Relaxed point defects in Pb2ZrTiO6 (I4mm)

Each is one defect in a periodic cell, named by the atoms that it adds and removes. Nearby atoms may have rearranged, and its site needn't be the most stable one. Unless it was free, the lattice is the bulk crystal's, which may come from another functional.

Pb in place of one O atom (O35Pb13Ti6Zr6, charge +4), loosely relaxed in r2SCAN:
60
Lattice="8.5179 2.8393 -4.2139 -2.8393 8.5179 -4.2139 2.8393 8.5179 4.2139" pbc="T T T"
Zr 5.82 11.23 -7.248
O 4.252 10.014 -6.679
Pb 4.783 12.281 -4.763
O 2.807 8.529 -4.666
O 5.702 5.653 -4.602
Pb 0.256 8.186 -4.46
Pb 8.401 5.832 -4.317
Pb 5.695 8.464 -4.264
Pb 5.882 14.896 -4.296
Pb 2.181 11.167 -4.24
O 7.119 4.277 -2.82
O 7.044 10.012 -2.816
O 1.385 4.28 -2.735
O 1.43 7.008 -2.703
O 7.067 7.075 -2.695
O 4.403 9.957 -2.662
O 7.057 12.652 -2.66
O 4.316 4.269 -2.636
O -1.326 7.004 -2.626
O 4.342 7.011 -2.608
O 1.328 9.954 -2.569
O 1.323 12.737 -2.634
O 4.314 15.718 -2.629
O 7.093 15.727 -2.607
O -1.474 9.937 -2.46
O 4.358 12.657 -2.476
Zr 2.905 14.127 -2.474
Zr 2.765 2.815 -2.357
Ti 0.03 5.637 -2.355
Ti 5.686 5.658 -2.444
Zr 2.909 8.527 -2.371
Zr 8.509 8.616 -2.433
Zr 8.491 14.128 -2.36
Ti -0.184 11.285 -2.326
Ti 5.777 17.19 -2.279
Ti 5.731 11.306 -2.146
O 5.952 5.424 -0.566
O 0.032 5.571 -0.536
O -0.063 11.439 -0.483
O 2.781 14.264 -0.483
O 2.826 8.524 -0.424
O 8.557 8.587 -0.402
O 5.833 11.261 -0.379
O 2.791 2.8 -0.338
Pb 0.309 13.955 -0.245
Pb 2.819 5.634 -0.062
Pb 0.067 8.566 -0.131
Pb 2.791 11.334 -0.088
Pb 5.75 8.499 -0.019
Pb 8.425 11.411 -0.019
Pb 5.697 14.173 -0.022
O 1.475 7.121 1.396
O 4.263 7.086 1.372
O 1.464 9.877 1.465
O 4.242 9.859 1.451
O 1.496 12.762 1.505
O 1.399 4.21 1.613
Ti 2.881 8.484 1.586
O 7.165 9.923 1.676
O 2.924 8.409 3.473

Pb in place of one O atom (O35Pb13Ti6Zr6, charge -2), loosely relaxed in r2SCAN:
60
Lattice="8.5179 2.8393 -4.2139 -2.8393 8.5179 -4.2139 2.8393 8.5179 4.2139" pbc="T T T"
Zr 5.593 11.34 -6.869
O 4.343 9.679 -6.672
O 6.017 11.008 -4.946
O 2.754 8.335 -4.69
O 5.671 5.541 -4.6
Pb 5.706 8.591 -4.468
Pb 2.614 11.384 -4.377
Pb 5.674 14.492 -4.426
Pb 2.806 5.608 -4.159
Pb 8.326 5.842 -4.215
Pb 0.015 8.371 -4.232
Pb 8.431 16.957 -4.25
Ti 5.639 11.526 -3.171
O 4.239 9.99 -3.115
O 4.307 12.817 -3.099
O 7.071 12.766 -3.076
O -1.374 6.979 -2.89
O 7.071 9.982 -2.85
O -1.347 9.911 -2.738
O 4.319 15.642 -2.681
O 7.021 15.567 -2.674
O 7.114 7.041 -2.592
O 1.405 10.004 -2.601
O 1.276 7.159 -2.461
O 4.432 7.166 -2.45
Zr 2.894 8.53 -2.47
O 1.437 12.72 -2.506
O 4.326 4.312 -2.419
O 7.152 4.39 -2.425
Ti 0 5.63 -2.385
Zr 8.453 8.622 -2.38
Ti -0.071 11.331 -2.386
Zr 8.474 14.127 -2.368
Zr 2.859 14.184 -2.367
O 1.439 4.387 -2.304
Ti 5.635 5.66 -2.269
Ti 5.63 17.028 -2.291
Zr 2.729 2.757 -2.124
Pb 5.564 11.285 -0.667
O -0.151 5.649 -0.524
O -0.047 11.406 -0.549
O 5.579 5.673 -0.443
O 3.039 8.697 -0.436
O 8.511 8.66 -0.382
O 3.107 14.105 -0.38
O 2.934 3.014 -0.182
Pb 0.055 8.405 -0.238
Pb 5.495 8.351 -0.211
Pb 2.586 11.278 -0.223
Pb 2.82 5.605 -0.029
Pb 8.352 11.326 0.076
O 1.469 7.119 1.404
O 1.426 4.248 1.583
O 4.205 7.084 1.629
O 1.439 9.841 1.558
O 1.423 12.774 1.564
Ti 2.827 8.507 1.845
O 7.255 9.983 1.931
O 4.198 9.822 1.971
O 2.736 8.337 3.671

Pb in place of one O atom (O35Pb13Ti6Zr6, charge +3, atomic moments summing to 0.6 μB), loosely relaxed in r2SCAN:
60
Lattice="8.5179 2.8393 -4.2139 -2.8393 8.5179 -4.2139 2.8393 8.5179 4.2139" pbc="T T T"
Zr 5.813 11.467 -7.187
O 4.275 9.896 -6.899
O 2.764 8.409 -4.752
Pb 4.752 10.482 -4.652
O 5.638 5.619 -4.641
Pb 5.984 7.878 -4.462
Pb 0.305 8.551 -4.361
Pb 2.189 11.699 -4.446
Pb 5.602 14.188 -4.277
Pb 8.46 16.901 -4.258
Pb 2.884 5.814 -4.229
O 7.04 12.689 -2.825
O 4.344 7.036 -2.673
O 7.094 7.019 -2.665
O 1.371 9.991 -2.669
O 7.044 15.615 -2.662
O 4.294 15.651 -2.677
O 7.063 4.229 -2.592
O 1.296 4.255 -2.596
O -1.378 7.093 -2.606
O 1.406 7.063 -2.641
O 7.062 10.065 -2.642
O 4.384 12.744 -2.633
O 1.36 12.755 -2.626
O 4.334 4.257 -2.478
O -1.371 10.029 -2.542
Zr 8.491 14.09 -2.452
Zr 2.745 2.823 -2.446
Ti -0.008 5.747 -2.448
Zr 2.933 8.603 -2.405
Ti 5.647 17.004 -2.444
Ti 5.717 5.608 -2.326
Zr 8.48 8.585 -2.307
Ti -0.05 11.379 -2.299
Zr 2.851 14.192 -2.312
O 4.399 10.048 -2.221
Ti 5.735 11.437 -2.1
O -0.038 5.609 -0.535
O 5.724 5.653 -0.493
O 0.027 11.444 -0.492
O 2.772 2.789 -0.4
O 2.854 8.372 -0.449
O 8.54 8.544 -0.349
O 5.891 11.553 -0.339
O 2.833 14.178 -0.347
Pb 0.242 3.111 -0.171
Pb 2.744 5.857 -0.109
Pb -0.043 8.428 -0.143
Pb 5.596 8.41 -0.124
Pb 2.753 11.443 -0.102
Pb 8.465 11.343 0.036
O 1.463 9.874 1.392
O 4.217 9.874 1.374
O 1.444 7.13 1.461
O 4.236 7.127 1.483
O 1.446 4.244 1.564
Ti 2.836 8.53 1.638
O 7.156 9.907 1.645
O 1.38 12.829 1.608
O 2.847 8.559 3.505

Pb in place of one O atom (O35Pb13Ti6Zr6, charge +1, atomic moments summing to 0.7 μB), loosely relaxed in r2SCAN:
60
Lattice="8.5179 2.8393 -4.2139 -2.8393 8.5179 -4.2139 2.8393 8.5179 4.2139" pbc="T T T"
Zr 5.784 11.437 -7.1
O 4.282 9.9 -6.85
O 2.579 8.212 -4.763
O 5.601 5.442 -4.658
Pb 6.023 7.886 -4.557
Pb 4.734 10.451 -4.559
Pb 2.197 11.739 -4.466
Pb 0.251 8.512 -4.374
Pb 8.359 11.262 -4.397
Pb 2.853 5.807 -4.278
Pb 5.544 14.065 -4.334
Pb 8.436 16.895 -4.261
O 7.045 12.711 -2.854
O 4.308 15.636 -2.771
O 7.068 4.287 -2.651
O -1.342 7.074 -2.666
O 4.373 7.072 -2.724
O 1.371 9.978 -2.683
O 1.309 4.247 -2.617
O 1.454 7.045 -2.566
O 7.095 7.063 -2.618
O 7.092 15.657 -2.604
O 4.309 4.298 -2.464
Ti 0.032 5.744 -2.478
Zr 2.989 8.676 -2.544
O -1.388 10 -2.456
O 7.115 10.109 -2.546
O 1.379 12.737 -2.53
O 4.407 12.792 -2.533
Ti 5.62 16.975 -2.458
Zr 2.756 2.815 -2.403
Ti 5.695 5.625 -2.376
Zr 8.5 14.094 -2.45
Zr 8.49 8.58 -2.293
Ti -0.058 11.387 -2.313
Zr 2.836 14.21 -2.34
O 4.442 10.099 -1.984
Ti 5.756 11.457 -2.047
O -0.007 5.633 -0.544
O 5.736 5.648 -0.514
O 2.943 8.351 -0.515
O 0.007 11.429 -0.497
O 2.641 2.764 -0.37
O 2.927 14.286 -0.373
O 8.609 8.571 -0.336
O 5.971 11.564 -0.286
Pb 2.703 5.967 -0.244
Pb 5.501 8.447 -0.205
Pb 0.212 3.095 -0.147
Pb 2.75 11.403 -0.131
Pb 8.484 11.377 0.013
O 1.468 7.128 1.433
O 1.477 9.871 1.373
O 4.216 9.883 1.371
O 4.237 7.146 1.5
O 1.436 12.81 1.506
O 1.428 4.224 1.593
Ti 2.826 8.521 1.666
O 7.174 9.913 1.724
O 2.819 8.554 3.535

Pb in place of one O atom (O35Pb13Ti6Zr6, charge -1, atomic moments summing to 0.7 μB), loosely relaxed in r2SCAN:
60
Lattice="8.5179 2.8393 -4.2139 -2.8393 8.5179 -4.2139 2.8393 8.5179 4.2139" pbc="T T T"
Zr 5.589 11.347 -6.868
O 4.343 9.674 -6.666
O 6.027 10.988 -4.952
O 2.77 8.278 -4.686
O 5.66 5.504 -4.593
Pb 5.71 8.573 -4.452
Pb 5.673 14.494 -4.452
Pb 2.584 11.365 -4.38
Pb 2.768 5.783 -4.183
Pb 8.338 5.843 -4.193
Pb 0.01 8.387 -4.236
Pb 8.431 16.95 -4.241
Ti 5.626 11.534 -3.206
O 4.266 9.981 -3.083
O 4.288 12.818 -3.124
O 7.058 12.77 -3.092
O -1.341 6.984 -2.875
O 7.075 10.005 -2.835
O -1.344 9.907 -2.703
O 4.296 15.649 -2.691
O 7.013 15.555 -2.667
O 1.364 7.097 -2.555
O 4.313 7.067 -2.591
O 7.058 7.085 -2.623
O 1.404 9.998 -2.603
O 1.409 12.731 -2.553
O 1.422 4.342 -2.37
O 4.365 4.25 -2.392
O 7.173 4.425 -2.398
Ti -0.007 5.624 -2.384
Zr 2.903 8.571 -2.417
Zr 8.443 8.631 -2.359
Ti -0.082 11.328 -2.368
Zr 8.464 14.121 -2.362
Zr 2.848 14.159 -2.37
Ti 5.617 5.67 -2.301
Ti 5.64 17.028 -2.301
Zr 2.73 2.774 -2.111
Pb 5.617 11.305 -0.69
O -0.101 5.674 -0.532
O 5.562 5.809 -0.471
O -0.018 11.418 -0.534
O 8.51 8.634 -0.365
O 3.047 8.657 -0.413
O 3.085 14.078 -0.399
O 2.899 2.974 -0.174
Pb 0.036 8.41 -0.223
Pb 2.608 11.3 -0.16
Pb 5.538 8.317 -0.06
Pb 2.796 5.623 -0.018
Pb 8.397 11.372 0.093
O 1.481 7.11 1.441
O 1.396 4.232 1.601
O 4.227 7.1 1.613
O 1.438 9.839 1.561
O 1.422 12.772 1.585
Ti 2.824 8.512 1.849
O 4.217 9.817 1.91
O 7.235 9.948 1.922
O 2.782 8.353 3.676

One Pb vacancy (O78Pb25Ti13Zr13, charge -2), relaxed in r2SCAN:
129
Lattice="11.3572 5.6786 0 8.5179 -8.5179 -4.2139 -2.8393 -2.8393 -12.6417" pbc="T T T"
O 9.952 -7.17 -15.327
O 12.848 -7.115 -15.312
O 12.741 -4.192 -15.321
O 7.265 -9.99 -15.218
O 7.257 -7.054 -15.223
O 15.436 -4.304 -15.214
Ti 8.476 -8.52 -15.026
Zr 11.346 -5.681 -14.984
Ti 14.219 -2.837 -15.022
O 8.553 -8.521 -13.182
O 2.844 -2.852 -13.199
O 8.491 -2.867 -13.203
O 14.151 -2.835 -13.175
O 5.674 -5.688 -13.093
O 5.693 0.001 -13.053
O 11.351 -5.688 -13.043
O 11.347 -0.005 -13.047
Pb 5.666 -8.518 -12.679
Pb 2.852 -5.702 -12.701
Pb 8.474 -5.699 -12.714
Pb 14.217 -5.661 -12.706
Pb 5.677 -2.862 -12.691
Pb 11.367 -2.831 -12.673
Pb 8.5 0.044 -12.657
Pb -0.008 -2.808 -12.637
O 7.051 -9.978 -11.14
O 4.302 -7.069 -11.129
O 7.049 -7.07 -11.14
O 9.974 -7.067 -11.113
O 12.725 -7.065 -11.112
O 1.366 -4.288 -11.108
O 4.304 -4.316 -11.131
O 7.054 -4.315 -11.132
O 9.976 -4.308 -11.118
O 12.73 -4.304 -11.105
O 15.654 -4.292 -11.14
O 1.441 -1.367 -11.103
O 4.321 -1.394 -11.111
O 7.059 -1.395 -11.111
O 9.985 -1.398 -11.107
O 12.734 -1.376 -11.111
O 7.088 1.35 -11.111
O 9.953 1.36 -11.111
Zr 8.517 -8.522 -10.788
Ti 5.678 -5.684 -10.813
Ti 11.345 -5.684 -10.809
Zr 2.848 -2.845 -10.781
Zr 8.518 -2.848 -10.795
Zr 14.18 -2.839 -10.783
Ti 5.688 -0.002 -10.813
Ti 11.342 0.014 -10.809
Zr 8.508 2.925 -10.838
O 5.686 -5.685 -8.995
O 11.34 -5.683 -8.983
O 5.688 0.002 -8.986
O 11.342 0.008 -8.986
O 8.511 -2.87 -8.851
O 8.513 2.839 -8.876
O 8.501 -8.505 -8.848
O 2.855 -2.857 -8.838
O 14.195 -2.838 -8.84
Pb -0.046 -2.823 -8.498
Pb 2.812 0 -8.468
Pb 8.506 0.028 -8.484
Pb 2.85 -5.677 -8.437
Pb 8.507 -5.671 -8.427
Pb 14.145 -5.69 -8.437
Pb 11.326 -2.853 -8.448
Pb 5.682 -2.848 -8.447
Pb 17.026 -2.825 -8.443
O 9.897 -7.154 -6.89
O 7.122 -7.146 -6.889
O 4.224 -4.231 -6.892
O 7.121 -4.205 -6.889
O 9.895 -4.207 -6.886
O 12.8 -4.227 -6.893
O 15.564 -4.21 -6.904
O 1.461 -1.464 -6.903
O 4.222 -1.473 -6.904
O 7.137 -1.456 -6.91
O 9.891 -1.465 -6.914
O 12.809 -1.462 -6.907
O 15.579 -1.454 -6.893
O 12.821 1.448 -6.905
O 7.135 1.463 -6.917
O 9.889 1.466 -6.918
Ti 8.502 -8.505 -6.553
Ti 2.831 -2.848 -6.593
Ti 8.507 -2.841 -6.559
Ti 14.185 -2.84 -6.587
Zr 5.666 0.002 -6.575
Zr 11.346 0.002 -6.571
Ti 8.508 2.842 -6.595
Zr 5.699 -5.678 -6.496
Zr 11.317 -5.68 -6.502
O 2.824 -2.839 -4.774
O 8.504 -2.753 -4.752
O 14.188 -2.839 -4.772
O 8.513 2.866 -4.783
O 5.582 -5.675 -4.573
O 11.436 -5.692 -4.577
O 5.663 0.009 -4.632
O 11.319 0.002 -4.633
Pb 14.149 -5.684 -4.224
Pb 5.661 -2.865 -4.212
Pb 11.342 -2.867 -4.214
Pb 17.024 -2.808 -4.206
Pb 2.817 0.016 -4.228
Pb 8.502 -0.049 -4.237
Pb 14.222 0.002 -4.223
Pb 11.337 2.839 -4.228
O 4.222 -4.312 -2.676
O 1.355 -1.375 -2.695
O 4.289 -1.387 -2.681
O 7.059 -1.36 -2.689
O 9.925 -1.354 -2.691
O 12.684 -1.41 -2.676
O 4.274 1.382 -2.68
O 7.03 1.397 -2.681
O 9.957 1.391 -2.685
O 12.698 1.384 -2.682
O 9.964 4.307 -2.69
O 6.914 -4.211 -2.58
Zr 8.505 -2.928 -2.412
Ti 5.676 -0.009 -2.377
Ti 11.325 -0.011 -2.382
Zr 2.811 -2.842 -2.345
Zr 8.501 2.842 -2.347
O -0.008 -0.076 -0.532
